Relaxed structures from a DFT study of a free-standing (100) film of 8 cation layers cut from tetragonal (P42/nmc) Hf0.5Zr0.5O2; indexed on a 3.6 × 3.6 × 5.2 Å cell, Hf and Zr in alternate planes, at +3% biaxial strain, bare

They can include metastable forms, forms that only their symmetry keeps from distorting, and reference structures, such as a clean host or a free molecule. Many lattices were held, and may come from another functional. Learned potentials proposed many of the starting structures, and made any amorphous part.

A bulk crystal (Hf0.5Zr0.5O2), relaxed in r2SCAN+rVV10 with the lattice of the film's plane held:
{"group": "P2/c", "cell": {"a": 5.076, "b": 5.336, "c": 5.092, "beta": 92.99}, "sites": [["Hf", "2e", 0, 0.2257, 0.75], ["O", "4g", 0.245, 0.0627, 0.4876], ["O", "4g", 0.2572, 0.4376, 0.9706], ["Zr", "2f", 0.5, 0.2614, 0.25]]}

A film (8 Hf, 32 O and 8 Zr atoms), relaxed in r2SCAN+rVV10:
48
Lattice="5.3359 0 0 0 7.375 0 0 0 27.4" pbc="T T F"
O 2.908 5.253 7.017
O 1.663 1.642 7.559
O 4.31 2.162 7.608
O 0.412 5.972 7.632
Zr 2.795 3.433 7.75
Hf 2.087 7.006 7.752
Hf 0.157 1.982 9.166
O 1.216 3.756 9.195
O 3.482 6.919 9.216
O 0.997 0.1 9.524
O 3.86 3.865 9.502
Zr 5.169 5.599 9.459
O 4.336 1.548 10.846
O 1.373 5.577 11.032
Zr 2.674 0.145 11.097
O 1.631 2.003 11.094
Hf 2.499 3.872 11.125
O 4.006 5.67 11.372
Zr 5.257 1.942 12.736
O 3.598 3.392 12.71
O 1.101 0.06 12.798
O 0.971 3.801 12.81
Hf 0.081 5.651 12.842
O 3.769 0.304 12.959
O 4.229 5.356 14.441
O 1.7 1.851 14.592
O 1.563 5.591 14.604
Hf 2.586 7.373 14.559
O 4.408 2.265 14.689
Zr 2.746 3.709 14.664
O 3.998 7.361 16.028
Hf 0.169 1.781 16.276
O 1.035 3.651 16.307
Zr 5.329 5.508 16.304
O 1.294 0.076 16.368
O 3.666 4.107 16.553
Zr 2.835 0.055 17.942
O 4.143 1.79 17.898
O 1.67 5.554 17.877
O 1.451 1.897 18.205
Hf 2.51 3.672 18.234
O 4.521 6.11 18.184
Hf 0.58 6.023 19.648
Zr 5.208 2.221 19.65
O 3.693 3.492 19.792
O 1.004 4.012 19.841
O 2.255 7.057 19.768
O 5.095 0.401 20.383

A film (8 Hf, 32 O and 8 Zr atoms), relaxed in r2SCAN+rVV10:
48
Lattice="5.3359 0 0 0 7.375 0 0 0 26.7" pbc="T T F"
O 0.19 1.875 6.981
O 2.63 1.887 7.026
O 0.214 5.632 6.991
O 2.643 5.623 7.039
Hf 1.314 0.08 7.387
Zr 1.312 3.736 7.361
Hf 4.051 1.896 8.441
Zr 4.063 5.611 8.436
O 5.181 0.086 8.75
O 5.138 3.733 8.673
O 2.647 0.09 8.881
O 2.611 3.73 8.875
O 3.756 1.95 10.554
O 3.714 5.563 10.564
O 1.185 5.572 10.715
O 1.237 1.926 10.755
Zr 2.176 0.047 10.939
Hf 2.213 3.763 10.941
Zr 5.009 1.923 12.145
Hf 4.985 5.578 12.144
O 0.626 0.044 12.337
O 0.689 3.771 12.381
O 3.447 0.041 12.498
O 3.494 3.775 12.497
O 4.508 1.883 14.203
O 4.553 5.617 14.202
O 1.977 1.89 14.319
O 2.039 5.617 14.362
Hf 3.016 0.082 14.556
Zr 2.992 3.738 14.555
Hf 0.453 1.897 15.759
Zr 0.489 5.614 15.759
O 1.429 3.734 15.945
O 1.481 0.088 15.985
O 4.288 0.095 16.135
O 4.246 3.709 16.145
O 0.055 1.929 17.825
O 0.02 5.569 17.818
O 2.864 1.926 18.026
O 2.822 5.573 17.951
Zr 3.94 0.048 18.263
Hf 3.952 3.763 18.259
Zr 1.355 1.923 19.338
Hf 1.352 5.579 19.312
O 0.024 0.034 19.66
O 2.452 0.028 19.708
O 0.038 3.772 19.673
O 2.477 3.783 19.719

A film (8 Hf, 32 O and 8 Zr atoms), relaxed in r2SCAN+rVV10:
48
Lattice="5.3359 0 0 0 7.375 0 0 0 26.8" pbc="T T F"
O 0.212 1.848 7.021
O 0.239 5.6 7.033
O 2.652 1.857 7.072
O 2.667 5.599 7.083
Hf 1.341 0.05 7.432
Zr 1.335 3.704 7.405
Hf 4.077 1.867 8.485
Zr 4.087 5.581 8.478
O 5.165 3.703 8.718
O 5.205 0.057 8.79
O 2.673 0.061 8.928
O 2.639 3.702 8.92
O 3.795 1.92 10.602
O 3.752 5.536 10.61
O 1.277 1.895 10.805
O 1.224 5.542 10.764
Zr 2.22 0.014 10.989
Hf 2.252 3.733 10.99
Zr 5.051 1.891 12.194
Hf 5.024 5.549 12.192
O 0.67 0.012 12.387
O 0.728 3.741 12.429
O 3.492 0.012 12.548
O 3.533 3.748 12.546
O 4.55 1.856 14.254
O 4.593 5.59 14.252
O 2.019 1.856 14.37
O 2.079 5.583 14.414
Hf 3.059 0.048 14.609
Zr 3.034 3.703 14.606
Hf 0.496 1.864 15.81
Zr 0.529 5.579 15.811
O 1.523 0.055 16.035
O 1.472 3.701 15.996
O 4.331 0.068 16.189
O 4.291 3.683 16.199
O 0.11 1.898 17.88
O 0.077 5.542 17.873
O 2.88 5.545 18.009
O 2.921 1.897 18.082
Zr 3.999 0.019 18.322
Hf 4.008 3.734 18.315
Zr 1.413 1.895 19.394
Hf 1.41 5.552 19.368
O 0.085 0.005 19.718
O 0.099 3.744 19.726
O 2.512 0 19.767
O 2.538 3.755 19.779
